Relaxed crystal structures

LaCr3 (I4/mmm), relaxed in r2SCAN:
{"group": "I4/mmm", "cell": {"a": 3.093, "c": 31.047}, "sites": [["La", "4e", 0, 0, 0.0558], ["Cr", "4e", 0, 0, 0.1775], ["Cr", "4e", 0, 0, 0.2734], ["Cr", "4e", 0, 0, 0.3672]]}

LaCr3 (C2/m), relaxed in r2SCAN:
{"group": "C2/m", "cell": {"a": 10.104, "b": 5.819, "c": 9.402, "beta": 113.83}, "sites": [["La", "2a", 0, 0, 0], ["La", "4i", 0.1473, 0, 0.4388], ["Cr", "2d", 0, 0.5, 0.5], ["Cr", "4i", 0.3321, 0, 0.0097], ["Cr", "4i", 0.4142, 0, 0.7505], ["Cr", "8j", 0.1824, 0.2546, 0.7659]]}

LaCr3 (I4/mmm), relaxed in r2SCAN:
{"group": "I4/mmm", "cell": {"a": 4.159, "c": 95.174}, "sites": [["La", "4e", 0, 0, 0.1343], ["La", "4e", 0, 0, 0.3389], ["La", "4e", 0, 0, 0.1863], ["La", "4e", 0, 0, 0.2881], ["La", "4e", 0, 0, 0.2375], ["Cr", "2a", 0, 0, 0], ["Cr", "2b", 0, 0, 0.5], ["Cr", "8g", 0, 0.5, 0.0156], ["Cr", "4e", 0, 0, 0.0312], ["Cr", "4e", 0, 0, 0.4688], ["Cr", "8g", 0, 0.5, 0.0468], ["Cr", "4e", 0, 0, 0.0625], ["Cr", "4e", 0, 0, 0.4376], ["Cr", "8g", 0, 0.5, 0.0781], ["Cr", "4e", 0, 0, 0.0941], ["Cr", "4e", 0, 0, 0.4061], ["Cr", "8g", 0, 0.5, 0.1093]]}

LaCr3 (Cmcm), relaxed in r2SCAN:
{"group": "Cmcm", "cell": {"a": 4.162, "b": 94.285, "c": 4.162}, "sites": [["La", "4c", 0, 0.8689, 0.25], ["La", "4c", 0, 0.6589, 0.25], ["La", "4c", 0, 0.8154, 0.25], ["La", "4c", 0, 0.7108, 0.25], ["La", "4c", 0, 0.7631, 0.25], ["Cr", "4c", 0, 0.0079, 0.25], ["Cr", "4c", 0, 0.4921, 0.25], ["Cr", "4c", 0, 0.9764, 0.25], ["Cr", "4c", 0, 0.5236, 0.25], ["Cr", "4c", 0, 0.0394, 0.25], ["Cr", "4c", 0, 0.4606, 0.25], ["Cr", "4c", 0, 0.9449, 0.25], ["Cr", "4c", 0, 0.5552, 0.25], ["Cr", "4c", 0, 0.0709, 0.25], ["Cr", "4c", 0, 0.4291, 0.25], ["Cr", "4c", 0, 0.9131, 0.25], ["Cr", "4c", 0, 0.5868, 0.25], ["Cr", "4c", 0, 0.1024, 0.25], ["Cr", "4c", 0, 0.3976, 0.25], ["Cr", "4c", 0, 0.6184, 0.25]]}

LaCr3 (R-3m), relaxed in r2SCAN:
{"group": "R-3m", "cell": {"a": 4.143, "c": 167.949}, "sites": [["La", "6c", 0, 0, 0.4181], ["La", "6c", 0, 0, 0.1045], ["La", "6c", 0, 0, 0.7886], ["La", "6c", 0, 0, 0.4732], ["La", "6c", 0, 0, 0.1577], ["Cr", "6c", 0, 0, 0.3359], ["Cr", "6c", 0, 0, 0.0077], ["Cr", "6c", 0, 0, 0.6794], ["Cr", "6c", 0, 0, 0.3512], ["Cr", "6c", 0, 0, 0.023], ["Cr", "6c", 0, 0, 0.6948], ["Cr", "6c", 0, 0, 0.3665], ["Cr", "6c", 0, 0, 0.0383], ["Cr", "6c", 0, 0, 0.7101], ["Cr", "6c", 0, 0, 0.3819], ["Cr", "6c", 0, 0, 0.0537], ["Cr", "6c", 0, 0, 0.7254], ["Cr", "6c", 0, 0, 0.3972], ["Cr", "6c", 0, 0, 0.0693], ["Cr", "6c", 0, 0, 0.7404]]}

LaCr3 (I4/mmm), relaxed in r2SCAN:
{"group": "I4/mmm", "cell": {"a": 4.161, "c": 112.441}, "sites": [["La", "4e", 0, 0, 0.1297], ["La", "4e", 0, 0, 0.3469], ["La", "4e", 0, 0, 0.1747], ["La", "4e", 0, 0, 0.3035], ["La", "4e", 0, 0, 0.2182], ["La", "4e", 0, 0, 0.2605], ["Cr", "4c", 0, 0.5, 0], ["Cr", "4e", 0, 0, 0.0132], ["Cr", "4e", 0, 0, 0.4868], ["Cr", "8g", 0, 0.5, 0.0264], ["Cr", "4e", 0, 0, 0.0396], ["Cr", "4e", 0, 0, 0.4604], ["Cr", "8g", 0, 0.5, 0.0528], ["Cr", "4e", 0, 0, 0.066], ["Cr", "4e", 0, 0, 0.434], ["Cr", "8g", 0, 0.5, 0.0792], ["Cr", "4e", 0, 0, 0.0926], ["Cr", "4e", 0, 0, 0.4074], ["Cr", "8g", 0, 0.5, 0.1057], ["Cr", "4e", 0, 0, 0.3809]]}

LaCr3 (P4/nmm), relaxed in r2SCAN:
{"group": "P4/nmm", "origin": 1, "cell": {"a": 4.427, "c": 17.53}, "sites": [["La", "2c", 0, 0.5, 0.8498], ["La", "2c", 0, 0.5, 0.4253], ["Cr", "2a", 0, 0, 0], ["Cr", "2c", 0, 0.5, 0.0714], ["Cr", "2c", 0, 0.5, 0.2233], ["Cr", "4f", 0, 0, 0.2957], ["Cr", "2c", 0, 0.5, 0.6278]]}

LaCr3 (P21/m), relaxed in r2SCAN:
{"group": "P2_1/m", "cell": {"a": 5.13, "b": 4.193, "c": 29.914, "beta": 87.25}, "sites": [["La", "2e", 0.3154, 0.25, 0.2833], ["La", "2e", 0.7895, 0.75, 0.3342], ["La", "2e", 0.2803, 0.25, 0.4046], ["La", "2e", 0.7607, 0.75, 0.4687], ["Cr", "2e", 0.078, 0.25, 0.0203], ["Cr", "2e", 0.5779, 0.25, 0.0202], ["Cr", "2e", 0.234, 0.75, 0.0608], ["Cr", "2e", 0.7338, 0.75, 0.0608], ["Cr", "2e", 0.3902, 0.25, 0.1015], ["Cr", "2e", 0.8891, 0.25, 0.1014], ["Cr", "2e", 0.5492, 0.75, 0.1415], ["Cr", "2e", 0.0454, 0.75, 0.1418], ["Cr", "2e", 0.7059, 0.25, 0.1842], ["Cr", "2e", 0.2026, 0.25, 0.1815], ["Cr", "2e", 0.8605, 0.75, 0.2253], ["Cr", "2e", 0.3628, 0.75, 0.2192]]}

LaCr3 (P4/nmm), relaxed in r2SCAN:
{"group": "P4/nmm", "origin": 2, "cell": {"a": 4.161, "c": 56.216}, "sites": [["La", "2c", 0.25, 0.25, 0.2594], ["La", "2c", 0.25, 0.25, 0.3493], ["La", "2c", 0.25, 0.25, 0.4364], ["La", "2c", 0.25, 0.25, 0.521], ["La", "2c", 0.25, 0.25, 0.607], ["La", "2c", 0.25, 0.25, 0.6939], ["Cr", "2a", 0.75, 0.25, 0], ["Cr", "2c", 0.25, 0.25, 0.0264], ["Cr", "2c", 0.25, 0.25, 0.0792], ["Cr", "2c", 0.25, 0.25, 0.132], ["Cr", "2c", 0.25, 0.25, 0.1852], ["Cr", "2c", 0.25, 0.25, 0.7618], ["Cr", "2c", 0.25, 0.25, 0.8149], ["Cr", "2c", 0.25, 0.25, 0.8679], ["Cr", "2c", 0.25, 0.25, 0.9208], ["Cr", "2c", 0.25, 0.25, 0.9736], ["Cr", "4f", 0.75, 0.25, 0.0528], ["Cr", "4f", 0.75, 0.25, 0.1056], ["Cr", "4f", 0.75, 0.25, 0.1584], ["Cr", "4f", 0.75, 0.25, 0.2113]]}
